Fr2CuAgTiSe4 (C222)

Fr2CuAgTiSe4 was modelled from Fr2Cu2TiTe4 (C222; itself a constructed crystal) by replacing 50% of the Cu by Ag in an ordered pattern, then replacing Te by Se.

Method
Structure relaxed by HSE06 in our DFT code. Relaxed separately: r2SCAN (our DFT code) and the hybrid HISS+SOC (our DFT code).

Computing times, on virtual CPUs of a shared AMD EPYC server
Method | k-points | One run
HSE06 (our DFT code) | 5×5×4 | 88 s on 6 CPUs
r2SCAN (our DFT code) | 5×5×4 | 1.9 min on 1 CPU
r2SCAN+D3(BJ)-ATM (our DFT code) | 5×5×4 | 73 s on 1 CPU
TM (VASP) | 5×5×4 | not given
HISS+SOC (our DFT code) | 3×3×3 | 3.3 min on 16 CPUs
One run is the wall time to compute the 9-atom cell from scratch, at fixed geometry with those k-points, plus any analysis of its bands, orbitals and charges, which differs between methods. Semilocal runs correct the energies, forces and stresses of HISS+SOC (our DFT code) for a coarse k-mesh, and a single run's time leaves them out.

HISS is a doubly range-separated hybrid on PBE, with exact exchange only at middle range.

Structure
The crystal is orthorhombic (C222). Its primitive cell in JSON:
{"lattice_angstrom": [[3.1625, -7.353, 0.0], [3.1625, 7.353, 0.0], [0.0, 0.0, 5.981]], "species": ["Ti", "Ag", "Cu", "Se", "Se", "Se", "Se", "Fr", "Fr"], "fractional": [[0.5, 0.5, 0.0], [0.0, 0.0, 0.0], [0.5, 0.5, 0.5], [0.8073, 0.6188, 0.7617], [0.1927, 0.3812, 0.7617], [0.6188, 0.8073, 0.2383], [0.3812, 0.1927, 0.2383], [0.0, 0.5, 0.2602], [0.5, 0.0, 0.7398]]}

Stability
At 0 K, HSE06 finds no imaginary vibration at the zone centre, though PBEsol in our DFT code finds a vibration that is very soft or unstable.

Properties
Band gap (eV): HSE06 gives 2.24, r2SCAN gives 1.61, HISS+SOC gives 2.47
Formation energy (eV/atom): HSE06 gives −1.077, r2SCAN gives −1.102
Volume per atom (Å³): HSE06 gives 30.91, r2SCAN gives 30.40, HISS+SOC gives 30.59
Bulk modulus (GPa): HISS+SOC gives 24
Harmonic-mean electron mass (m_e): r2SCAN gives 1.019, HISS+SOC gives 0.788
Harmonic-mean hole mass (m_e): r2SCAN gives 0.88, HISS+SOC gives 0.78

In HSE06 the gap is indirect.